Relaxed surfaces of AuPd3S4 (Pmmm)

Miller indices refer to the conventional cell with roughly a = 7.0 Å, b = 3.6 Å, c = 6.2 Å. A slab's termination, or an adsorbate's site, needn't be the most stable one. Unless it was free, the lattice is the bulk crystal's, which may come from another functional.

A (011) slab (3 Au, 9 Pd and 12 S atoms), relaxed in RPBE:
24
Lattice="7.2199 0 0 0 7.2416 0 0 0 22.2245" pbc="T T F"
S 0 6.869 7.108
S 3.61 6.975 7.354
Au 0 1.849 7.84
Pd 1.808 5.61 8.044
Pd 5.412 5.61 8.044
Pd 3.61 1.871 8.174
S 0 4.162 8.648
S 3.61 4.225 8.753
S 0 1.433 10.423
S 3.61 1.505 10.428
Pd 1.813 0.122 11.112
Pd 5.407 0.122 11.112
Au 0 3.743 11.112
Pd 3.61 3.743 11.112
S 3.61 5.98 11.797
S 0 6.052 11.802
S 3.61 3.26 13.471
S 0 3.324 13.576
Pd 3.61 5.614 14.051
Pd 1.808 1.875 14.18
Pd 5.412 1.875 14.18
Au 0 5.636 14.385
S 3.61 0.51 14.871
S 0 0.616 15.117

A (011) slab with OH added as an adsorbate (3 Au, 1 H, 1 O, 9 Pd and 12 S atoms), relaxed in RPBE with the first 14 atoms held:
26
Lattice="7.2199 0 0 0 7.2416 0 0 0 22.2245" pbc="T T F"
S 0 6.869 5.858
S 3.61 6.975 6.104
Au 0 1.849 6.59
Pd 1.808 5.61 6.794
Pd 5.412 5.61 6.794
Pd 3.61 1.871 6.924
S 0 4.162 7.398
S 3.61 4.225 7.503
S 0 1.433 9.173
S 3.61 1.505 9.178
Pd 1.813 0.122 9.862
Pd 5.407 0.122 9.862
Au 0 3.743 9.862
Pd 3.61 3.743 9.862
S 0 6.049 10.637
S 3.61 5.983 10.558
S 0 3.274 12.243
S 3.61 3.289 12.21
Pd 3.61 5.614 12.82
Pd 1.818 1.882 12.852
Pd 5.401 1.882 12.852
Au 0 5.625 12.979
S 3.61 0.532 13.587
S 0 0.642 13.753
O 0 5.024 14.907
H 0 5.835 15.451

A (011) slab with OH added as an adsorbate (3 Au, 1 H, 1 O, 9 Pd and 12 S atoms), relaxed in RPBE with the first 14 atoms held:
26
Lattice="7.2199 0 0 0 7.2416 0 0 0 22.2245" pbc="T T F"
S 0 6.869 5.858
S 3.61 6.975 6.104
Au 0 1.849 6.59
Pd 1.808 5.61 6.794
Pd 5.412 5.61 6.794
Pd 3.61 1.871 6.924
S 0 4.162 7.398
S 3.61 4.225 7.503
S 0 1.433 9.173
S 3.61 1.505 9.178
Pd 1.813 0.122 9.862
Pd 5.407 0.122 9.862
Au 0 3.743 9.862
Pd 3.61 3.743 9.862
S 3.572 5.984 10.612
S 0.037 6.051 10.609
S 3.624 3.297 12.202
S 7.154 3.29 12.245
Pd 1.792 1.893 12.846
Pd 5.38 1.889 12.85
Pd 3.901 5.629 12.864
Au 6.834 5.657 12.914
S 3.601 0.565 13.643
S 7.181 0.636 13.739
O 5.462 5.188 14.518
H 5.479 5.953 15.124

A (011) slab with OH added as an adsorbate (3 Au, 1 H, 1 O, 9 Pd and 12 S atoms), relaxed in RPBE with the first 14 atoms held:
26
Lattice="7.2199 0 0 0 7.2416 0 0 0 22.2245" pbc="T T F"
S 0 6.869 5.858
S 3.61 6.975 6.104
Au 0 1.849 6.59
Pd 1.808 5.61 6.794
Pd 5.412 5.61 6.794
Pd 3.61 1.871 6.924
S 0 4.162 7.398
S 3.61 4.225 7.503
S 0 1.433 9.173
S 3.61 1.505 9.178
Pd 1.813 0.122 9.862
Pd 5.407 0.122 9.862
Au 0 3.743 9.862
Pd 3.61 3.743 9.862
S 3.609 5.985 10.554
S 0.001 6.06 10.56
S 3.615 3.277 12.226
S 7.206 3.381 12.381
Pd 3.595 5.57 12.848
Pd 1.786 1.936 12.992
Pd 5.425 1.939 13.056
Au 0.016 5.686 13.249
S 3.583 0.54 13.575
S 0.021 0.673 14.037
O 3.526 0.276 15.253
H 2.579 0.328 15.499

A (011) slab with O2H added as an adsorbate (3 Au, 1 H, 2 O, 9 Pd and 12 S atoms), relaxed in RPBE with the first 14 atoms held:
27
Lattice="7.2199 0 0 0 7.2416 0 0 0 22.2245" pbc="T T F"
S 0 6.869 5.858
S 3.61 6.975 6.104
Au 0 1.849 6.59
Pd 1.808 5.61 6.794
Pd 5.412 5.61 6.794
Pd 3.61 1.871 6.924
S 0 4.162 7.398
S 3.61 4.225 7.503
S 0 1.433 9.173
S 3.61 1.505 9.178
Pd 1.813 0.122 9.862
Pd 5.407 0.122 9.862
Au 0 3.743 9.862
Pd 3.61 3.743 9.862
S 3.628 5.979 10.605
S 7.201 6.053 10.619
S 0.045 3.279 12.242
S 3.602 3.294 12.201
Pd 1.834 1.89 12.847
Pd 5.43 1.892 12.854
Pd 3.398 5.614 12.864
Au 0.256 5.635 12.957
S 3.62 0.568 13.629
S 0.035 0.641 13.764
O 0.922 5.023 14.867
O 2.36 5.253 14.955
H 2.401 6.144 15.368

A (011) slab with O2H added as an adsorbate (3 Au, 1 H, 2 O, 9 Pd and 12 S atoms), relaxed in RPBE with the first 14 atoms held:
27
Lattice="7.2199 0 0 0 7.2416 0 0 0 22.2245" pbc="T T F"
S 0 6.869 5.858
S 3.61 6.975 6.104
Au 0 1.849 6.59
Pd 1.808 5.61 6.794
Pd 5.412 5.61 6.794
Pd 3.61 1.871 6.924
S 0 4.162 7.398
S 3.61 4.225 7.503
S 0 1.433 9.173
S 3.61 1.505 9.178
Pd 1.813 0.122 9.862
Pd 5.407 0.122 9.862
Au 0 3.743 9.862
Pd 3.61 3.743 9.862
S 3.612 5.978 10.636
S 0 6.053 10.552
S 3.611 3.255 12.188
S 0.002 3.323 12.298
Pd 1.806 1.884 12.894
Pd 5.419 1.883 12.894
Pd 3.605 5.584 12.923
Au 0.007 5.643 13.078
S 3.613 0.574 13.668
S 0.003 0.619 13.815
O 3.557 4.905 14.847
H 3.606 6.678 15.546
O 3.587 5.763 15.95
